Relaxed surfaces of Ag4Sn4Ni (P-6m2)

Miller indices refer to the conventional cell with roughly a = 4.4 Å, c = 11.3 Å. A slab's termination, or an adsorbate's site, needn't be the most stable one. Unless it was free, the lattice is the bulk crystal's, which may come from another functional.

A (11-22) slab (20 Ag, 5 Ni and 20 Sn atoms), relaxed in RPBE:
45
Lattice="7.8626 0 0 0 12.2175 0 0 0 24.9313" pbc="T T F"
Sn 0.862 7.239 7.06
Ag 3.527 7.942 7.881
Sn 2.715 4.846 8.044
Sn 6.524 9.487 8.054
Ni 1.261 9.54 8.367
Ag 3.976 10.772 8.623
Ag 7.778 4.886 8.787
Sn 1.403 12.044 8.906
Sn 5.309 6.202 9.288
Ag 1.354 2.557 9.586
Ag 3.953 1.253 9.821
Ag 0.078 7.468 9.939
Ni 5.236 8.717 10.323
Sn 6.429 2.877 10.45
Sn 2.604 8.948 10.472
Ag 7.722 10.231 10.702
Ag 3.77 3.993 10.812
Sn 5.172 11.402 11.344
Sn 1.259 5.345 11.605
Ag 7.787 0.624 11.786
Ag 3.969 6.639 11.863
Sn 2.526 1.892 12.466
Ni 1.283 8.001 12.466
Sn 6.538 8.001 12.466
Ag 7.787 3.16 13.145
Ag 3.969 9.363 13.069
Sn 1.259 10.657 13.326
Sn 5.172 4.599 13.587
Ag 3.77 12.009 14.119
Ag 7.722 5.77 14.229
Sn 6.429 0.907 14.481
Sn 2.604 7.053 14.46
Ni 5.236 7.284 14.608
Ag 0.078 8.533 14.993
Ag 3.953 2.531 15.111
Ag 1.354 1.227 15.345
Sn 5.309 9.8 15.644
Sn 1.403 3.958 16.025
Ag 7.778 11.116 16.145
Ag 3.976 5.229 16.308
Ni 1.261 6.461 16.564
Sn 6.524 6.515 16.877
Sn 2.715 11.155 16.887
Ag 3.527 8.059 17.05
Sn 0.862 8.763 17.872

A (11-22) slab with H added as an adsorbate (20 Ag, 1 H, 5 Ni and 20 Sn atoms), relaxed in RPBE with the first 24 atoms held:
46
Lattice="7.8626 0 0 0 12.2175 0 0 0 24.9313" pbc="T T F"
Sn 0.862 7.239 5.81
Ag 3.527 7.942 6.631
Sn 2.715 4.846 6.794
Sn 6.524 9.487 6.804
Ni 1.261 9.54 7.117
Ag 3.976 10.772 7.373
Ag 7.778 4.886 7.537
Sn 1.403 12.044 7.656
Sn 5.309 6.202 8.038
Ag 1.354 2.557 8.336
Ag 3.953 1.253 8.571
Ag 0.078 7.468 8.689
Ni 5.236 8.717 9.073
Sn 6.429 2.877 9.2
Sn 2.604 8.948 9.222
Ag 7.722 10.231 9.452
Ag 3.77 3.993 9.562
Sn 5.172 11.402 10.094
Sn 1.259 5.345 10.355
Ag 7.787 0.624 10.536
Ag 3.969 6.639 10.613
Sn 2.526 1.892 11.216
Ni 1.283 8.001 11.216
Sn 6.538 8.001 11.216
Ag 3.99 9.371 11.803
Ag 7.814 3.235 11.852
Sn 1.264 10.617 12.031
Sn 5.187 4.586 12.324
Ag 7.732 5.858 12.999
Ag 3.722 11.966 12.98
Sn 6.238 1.168 13.055
Sn 2.592 7.114 13.231
Ni 5.217 7.215 13.293
Ag 3.771 2.563 13.83
Ag 0.129 8.624 13.885
Ag 1.193 1.2 14.007
Sn 5.121 9.575 14.525
Ag 7.279 11.309 14.672
Sn 1.269 3.928 14.761
Ag 3.888 5.197 15.005
Sn 2.165 10.76 15.342
Ni 1.229 6.428 15.385
Sn 6.409 6.45 15.615
Ag 3.347 7.993 16.027
H 1.931 6.786 16.753
Sn 0.38 8.614 16.848

A (11-22) slab with H added as an adsorbate (20 Ag, 1 H, 5 Ni and 20 Sn atoms), relaxed in RPBE with the first 24 atoms held:
46
Lattice="7.8626 0 0 0 12.2175 0 0 0 24.9313" pbc="T T F"
Sn 0.862 7.239 5.81
Ag 3.527 7.942 6.631
Sn 2.715 4.846 6.794
Sn 6.524 9.487 6.804
Ni 1.261 9.54 7.117
Ag 3.976 10.772 7.373
Ag 7.778 4.886 7.537
Sn 1.403 12.044 7.656
Sn 5.309 6.202 8.038
Ag 1.354 2.557 8.336
Ag 3.953 1.253 8.571
Ag 0.078 7.468 8.689
Ni 5.236 8.717 9.073
Sn 6.429 2.877 9.2
Sn 2.604 8.948 9.222
Ag 7.722 10.231 9.452
Ag 3.77 3.993 9.562
Sn 5.172 11.402 10.094
Sn 1.259 5.345 10.355
Ag 7.787 0.624 10.536
Ag 3.969 6.639 10.613
Sn 2.526 1.892 11.216
Ni 1.283 8.001 11.216
Sn 6.538 8.001 11.216
Ag 7.769 3.261 11.837
Ag 4.046 9.423 11.855
Sn 1.341 10.616 12.041
Sn 5.079 4.6 12.419
Sn 5.927 1.284 12.776
Ag 7.741 5.887 12.939
Sn 2.564 7.211 13.294
Ni 5.185 7.171 13.252
Ag 3.697 11.841 13.445
Ag 7.823 8.685 13.841
Ag 0.871 1.21 13.866
Ag 3.517 2.604 13.888
Ag 6.686 11.381 14.48
Sn 1.077 3.925 14.808
Sn 4.897 9.269 14.842
Ag 3.669 5.267 15.142
Sn 1.523 10.961 15.331
Ni 1.095 6.439 15.379
Sn 6.324 6.239 15.536
Ag 2.589 8.442 16.209
H 2.148 6.518 16.552
Sn 7.584 8.72 16.792

A (11-22) slab with CO added as an adsorbate (20 Ag, 1 C, 5 Ni, 1 O and 20 Sn atoms), relaxed in RPBE with the first 24 atoms held:
47
Lattice="7.8626 0 0 0 12.2175 0 0 0 24.9313" pbc="T T F"
Sn 0.862 7.239 5.81
Ag 3.527 7.942 6.631
Sn 2.715 4.846 6.794
Sn 6.524 9.487 6.804
Ni 1.261 9.54 7.117
Ag 3.976 10.772 7.373
Ag 7.778 4.886 7.537
Sn 1.403 12.044 7.656
Sn 5.309 6.202 8.038
Ag 1.354 2.557 8.336
Ag 3.953 1.253 8.571
Ag 0.078 7.468 8.689
Ni 5.236 8.717 9.073
Sn 6.429 2.877 9.2
Sn 2.604 8.948 9.222
Ag 7.722 10.231 9.452
Ag 3.77 3.993 9.562
Sn 5.172 11.402 10.094
Sn 1.259 5.345 10.355
Ag 7.787 0.624 10.536
Ag 3.969 6.639 10.613
Sn 2.526 1.892 11.216
Ni 1.283 8.001 11.216
Sn 6.538 8.001 11.216
Ag 7.754 3.259 11.826
Ag 4.006 9.411 11.828
Sn 1.274 10.59 12.095
Sn 5.117 4.557 12.326
Sn 5.87 1.191 12.682
Ag 7.738 5.872 12.998
Ni 5.18 7.136 13.229
Sn 2.538 7.16 13.325
Ag 3.626 11.775 13.493
Ag 0.831 1.114 13.677
Ag 3.585 2.492 13.869
Ag 7.771 8.646 13.884
Ag 6.592 11.343 14.486
Sn 1.153 3.814 14.622
Sn 4.684 9.262 14.789
Ag 3.794 5.15 14.941
Ni 1.104 6.225 15.509
Sn 6.312 6.415 15.572
Sn 1.382 11.285 15.552
Ag 2.131 8.644 15.909
Sn 7.131 9.228 16.761
C 1.553 6.085 17.213
O 1.792 5.899 18.337

A (11-22) slab (20 Ag, 5 Ni and 20 Sn atoms), relaxed in RPBE with the first 24 atoms held:
45
Lattice="7.8626 0 0 0 12.2175 0 0 0 24.9313" pbc="T T F"
Sn 0.862 7.239 5.81
Ag 3.527 7.942 6.631
Sn 2.715 4.846 6.794
Sn 6.524 9.487 6.804
Ni 1.261 9.54 7.117
Ag 3.976 10.772 7.373
Ag 7.778 4.886 7.537
Sn 1.403 12.044 7.656
Sn 5.309 6.202 8.038
Ag 1.354 2.557 8.336
Ag 3.953 1.253 8.571
Ag 0.078 7.468 8.689
Ni 5.236 8.717 9.073
Sn 6.429 2.877 9.2
Sn 2.604 8.948 9.222
Ag 7.722 10.231 9.452
Ag 3.77 3.993 9.562
Sn 5.172 11.402 10.094
Sn 1.259 5.345 10.355
Ag 7.787 0.624 10.536
Ag 3.969 6.639 10.613
Sn 2.526 1.892 11.216
Ni 1.283 8.001 11.216
Sn 6.538 8.001 11.216
Ag 3.963 9.353 11.822
Ag 7.8 3.196 11.877
Sn 1.253 10.64 12.018
Sn 5.173 4.589 12.344
Ag 3.767 12.005 12.842
Ag 7.705 5.834 12.965
Sn 6.346 1.044 13.168
Sn 2.596 7.047 13.217
Ni 5.227 7.259 13.327
Ag 3.869 2.533 13.85
Ag 0.148 8.617 13.81
Ag 1.282 1.214 14.071
Sn 5.232 9.686 14.448
Sn 1.344 3.947 14.754
Ag 7.492 11.239 14.861
Ag 3.945 5.175 15.058
Ni 1.23 6.436 15.312
Sn 2.413 10.859 15.273
Sn 6.47 6.526 15.617
Ag 3.5 7.908 15.917
Sn 0.789 8.642 16.733
